Relaxed structures from a DFT study of the asymmetric 94° grain boundary (-1 -2 1)/(-3 -2 5) in FeB-type TiSi

They can include metastable forms and reference structures, such as a clean host or a free molecule. Learned potentials proposed many of the starting structures, and made any amorphous part.

A form of the boundary (158 Si and 158 Ti atoms), relaxed in r2SCAN:
316
Lattice="8.9674 0 -0.0012 3.9133 16.0695 0.0015 -3.3467 -5.8517 32.7575" pbc="T T T"
Ti 9.68 12.861 0.045
Ti 7.703 4.78 0.124
Ti 6.029 1.754 0.522
Si 2.934 7.559 0.511
Ti 7.977 9.806 0.482
Si 4.89 15.624 0.51
Si 6.992 7.193 0.662
Si 8.962 15.255 0.658
Si 3.119 12.725 0.942
Si 1.15 4.641 1.027
Ti 11.098 10.116 1.118
Si 7.185 12.35 1.096
Ti 9.129 2.065 1.184
Si 5.207 4.273 1.178
Ti 9.403 7.057 1.555
Ti 11.365 15.12 1.57
Ti 2.992 0.598 1.747
Ti 4.938 8.63 1.709
Si 9.131 11.431 2.112
Ti 5.23 13.659 2.101
Si 7.16 3.354 2.215
Ti 3.241 5.574 2.185
Si 4.227 11.049 2.24
Si 2.269 2.986 2.366
Si 7.333 8.48 2.618
Si 5.394 0.49 2.669
Si 0.498 0.106 2.803
Ti 6.358 5.883 2.815
Si 2.443 8.125 2.755
Ti 8.333 13.966 2.783
Ti 6.639 10.892 3.149
Ti 4.672 2.872 3.297
Ti 11.136 12.51 3.315
Ti 9.178 4.399 3.407
Ti 9.429 9.422 3.708
Si 4.394 7.202 3.794
Si 6.356 15.245 3.821
Ti 7.517 1.413 3.869
Si 8.459 6.792 3.927
Si 10.431 14.939 3.96
Si 4.615 12.373 4.152
Si 2.608 4.255 4.374
Ti 3.594 9.733 4.385
Si 8.6 11.971 4.376
Ti 1.649 1.709 4.533
Si 6.708 3.909 4.523
Ti 1.917 6.672 4.81
Ti 3.834 14.772 4.88
Ti 6.397 8.232 5.016
Ti 4.445 0.226 5.088
Si 10.543 11.028 5.325
Ti 4.714 5.225 5.428
Si 5.673 10.69 5.504
Ti 6.65 13.28 5.488
Si 8.673 3.055 5.583
Si 3.788 2.623 5.764
Si 8.861 8.111 5.806
Si 6.82 0.123 6.047
Ti 9.732 13.604 5.996
Si 1.958 -0.288 6.077
Si 3.88 7.69 6.068
Ti 7.896 5.542 6.16
Ti 3.566 12.176 6.337
Ti 8.075 10.514 6.473
Ti 6.238 2.559 6.748
Ti 1.776 4.019 6.874
Ti 1.913 9.087 6.964
Si 5.833 6.786 7.137
Ti 0.009 1.075 7.179
Si 3.903 -1.073 7.308
Si 10.069 6.466 7.251
Si 11.874 14.549 7.341
Si 4.266 4.11 7.639
Ti 5.009 9.342 7.595
Si 10.238 11.613 7.597
Si 5.77 11.904 7.577
Ti 2.886 1.285 7.849
Si 8.3 3.578 7.942
Ti 7.906 7.919 8.028
Ti 5.347 14.363 8.078
Ti 8.006 12.668 8.285
Ti 3.483 6.488 8.579
Si 9.965 14.057 8.627
Si 7.02 10.204 8.903
Ti 3.413 11.661 8.877
Ti 6.44 4.972 9.022
Si 1.303 2.752 9.205
Si 10.082 7.73 9.239
Si 3.048 9.081 9.209
Si 5.829 7.442 9.429
Si 6.421 2.402 9.481
Ti 9.537 10.147 9.528
Ti 9.617 5.231 9.585
Ti 7.125 -0.074 9.711
Si 0.679 0.481 9.749
Si 4.554 0.984 9.718
Ti 3.804 3.469 9.961
Si 3.85 14.091 10.05
Ti 5.686 12.208 10.213
Ti 4.16 -1.413 10.414
Si 8.331 12.139 10.653
Ti 5.031 9.39 10.756
Ti 8.043 7.74 10.854
Ti 10.817 12.916 10.93
Si 2.646 10.53 11.011
Si 2.832 5.608 11.057
Ti 8.358 2.689 11.153
Si 7.745 5.25 11.339
Si 7.332 10.148 11.301
Ti 2.494 1.124 11.421
Si 5.854 3.867 11.415
Ti 2.219 8.05 11.524
Si 1.734 3.574 11.598
Ti 5.234 6.362 11.654
Si 2.076 -1.404 11.967
Si 6.134 -1.01 11.967
Ti 5.529 1.441 12.074
Ti -0.386 -0.272 12.268
Si 4.145 13.212 12.322
Ti 9.529 10.548 12.534
Ti 6.619 12.216 12.603
Si 8.959 13.057 12.719
Ti 0.803 5.59 12.927
Si 4.331 8.393 12.96
Ti 3.861 3.946 13.09
Si 9.211 8.083 13.139
Si 7.277 6.704 13.219
Ti 3.779 10.877 13.186
Si 3.197 6.374 13.412
Si 7.651 1.817 13.499
Ti 6.723 9.173 13.487
Ti 4.081 -0.953 13.736
Si 3.544 1.517 13.736
Si 1.611 0.136 13.836
Ti 6.96 4.264 13.764
Ti 1.054 2.643 13.931
Ti 11.095 13.399 14
Si 6.521 -0.18 14.128
Ti 1.266 -2.305 14.619
Ti 2.273 8.424 14.705
Si 5.79 11.222 14.681
Si 10.729 10.936 14.768
Ti 5.327 6.787 14.893
Si 8.771 9.574 14.957
Ti 8.225 12.056 14.977
Si 9.081 4.69 15.237
Si 4.66 9.222 15.192
Ti 5.565 1.881 15.293
Si 5.002 4.361 15.448
Ti -0.348 0.194 15.536
Si 3.056 3.017 15.545
Ti 8.419 7.13 15.537
Ti 2.502 5.507 15.723
Si 7.976 2.668 15.752
Si 3.367 -1.921 15.993
Ti 2.728 0.563 16.146
Si -0.699 -2.254 16.269
Ti 5.778 -1.091 16.396
Ti 3.751 11.313 16.361
Si 10.228 12.476 16.488
Ti 6.802 9.659 16.612
Si 6.163 12.143 16.765
Ti 7.027 4.715 17.034
Si 1.554 7.553 17.006
Ti 1.11 3.091 17.221
Si 6.473 7.204 17.213
Ti 9.878 10.028 17.221
Si 4.527 5.861 17.309
Si 0.449 5.532 17.521
Ti 3.964 8.341 17.465
Si 4.869 1 17.565
Ti 1.305 -1.834 17.781
Si 0.758 0.648 17.801
Ti 4.203 3.435 17.864
Si -1.2 -0.714 17.99
Si 3.739 -1 18.077
Ti 7.256 1.798 18.053
Ti 8.263 12.527 18.138
Si 3.009 10.402 18.63
Ti -1.566 -3.177 18.757
Ti 8.476 7.579 18.827
Si 7.918 10.086 18.922
Ti 2.57 5.958 18.994
Si 5.986 8.705 19.022
Ti 5.449 11.175 19.021
Ti 2.807 1.049 19.271
Si 6.333 3.848 19.346
Si 1.879 8.405 19.259
Si 2.253 3.518 19.539
Ti 5.751 -0.655 19.572
Si 0.318 2.139 19.619
Ti 5.669 6.276 19.668
Si 5.199 1.829 19.798
Ti 8.726 4.632 19.831
Si 0.571 -2.835 20.039
Ti 2.911 -1.994 20.155
Ti 0.001 -0.326 20.224
Si 5.384 -2.99 20.436
Ti 9.915 10.494 20.49
Ti 4 8.781 20.684
Si 3.395 11.232 20.791
Si 7.454 11.626 20.791
Ti 4.295 3.86 21.104
Ti 7.31 2.172 21.233
Si 7.795 6.648 21.16
Si 3.676 6.355 21.343
Ti 7.035 9.098 21.337
Si 1.784 4.972 21.418
Si 2.198 0.074 21.457
Ti 1.171 7.533 21.605
Si 6.884 -0.308 21.747
Si 6.697 4.614 21.701
Ti -1.288 -2.694 21.828
Ti 1.486 2.482 21.904
Ti 4.498 0.832 22.002
Si 1.198 -1.917 22.104
Ti 5.369 11.635 22.344
Ti 3.843 -1.986 22.544
Si 5.68 -3.869 22.708
Ti 5.726 6.752 22.797
Si 4.976 9.238 23.039
Si 8.85 9.741 23.009
Ti 2.405 10.296 23.046
Ti -0.007 0.075 23.23
Ti -0.087 4.991 23.173
Si 3.701 2.78 23.329
Si 3.109 7.82 23.277
Si 6.481 1.141 23.548
Si -0.552 2.492 23.519
Si 8.226 7.47 23.553
Ti 3.089 5.25 23.735
Ti 6.117 -1.439 23.881
Si 2.51 0.018 23.855
Si -0.435 -3.835 24.13
Ti 6.047 3.734 24.179
Ti 1.524 -2.446 24.473
Ti 4.183 -4.141 24.68
Ti 1.623 2.303 24.73
Si 1.23 6.644 24.816
Ti 6.644 8.937 24.909
Si 5.263 6.112 25.119
Si 3.76 -1.682 25.181
Si -0.709 -1.391 25.161
Ti 4.521 0.88 25.162
Si -2.344 -4.327 25.417
Si 5.627 11.295 25.45
Si -0.539 3.756 25.507
Si 3.697 3.436 25.621
Ti 9.52 9.147 25.579
Ti 7.617 1.135 25.794
Ti 7.754 6.203 25.884
Ti 3.292 7.663 26.01
Ti 1.455 -0.292 26.285
Ti 5.964 -1.954 26.42
Ti 1.634 4.68 26.597
Si 5.65 2.532 26.69
Si 2.71 10.099 26.711
Si 7.572 10.51 26.681
Ti -0.202 -3.383 26.762
Si 0.669 2.111 26.952
Si 5.742 7.599 26.994
Si 0.857 7.167 27.175
Ti 2.879 -3.058 27.269
Si 3.857 -0.468 27.254
Ti 4.815 4.997 27.33
Si -1.013 -0.806 27.433
Ti 3.133 1.99 27.742
Ti 5.085 9.996 27.669
Ti 5.696 -4.55 27.877
Ti 7.613 3.55 27.948
Si 2.822 6.313 28.234
Ti 7.881 8.513 28.225
Si 0.93 -1.749 28.381
Ti 5.935 0.489 28.372
Si 6.922 5.967 28.384
Si 4.915 -2.151 28.606
Si -0.902 -4.717 28.798
Si 1.071 3.43 28.831
Si 3.173 -5.023 28.937
Ti 2.012 8.808 28.889
Ti 0.101 0.8 29.05
Si 5.135 3.02 28.964
Ti -1.607 -2.288 29.443
Ti 0.351 5.823 29.351
Ti 4.857 7.35 29.461
Ti 2.891 -0.67 29.609
Ti 3.171 4.339 29.943
Ti 1.196 -3.744 29.975
Si 7.087 2.097 30.003
Si 9.032 10.116 29.955
Si 2.197 1.742 30.14
Si 4.136 9.732 30.089
Si 7.26 7.236 30.392
Si 5.302 -0.827 30.518
Si 2.37 6.868 30.543
Si 0.398 -1.209 30.646
Ti 6.288 4.648 30.573
Ti 4.3 -3.437 30.656
Ti 4.591 1.592 31.049
Ti 6.537 9.624 31.011
Ti -1.836 -4.898 31.187
Ti 0.127 3.165 31.203
Ti -1.568 0.106 31.64
Si 4.322 5.949 31.58
Ti 0.401 8.157 31.573
Si 2.345 -2.128 31.661
Si 8.38 5.581 31.731
Si 6.41 -2.503 31.816
Si 0.568 -5.033 32.1
Si 2.537 3.029 32.095
Si 4.64 -5.402 32.248
Si 6.596 2.663 32.247
Ti 3.501 8.468 32.235
Ti 1.553 0.416 32.276
Ti 1.826 5.442 32.634
Ti -0.15 -2.639 32.712
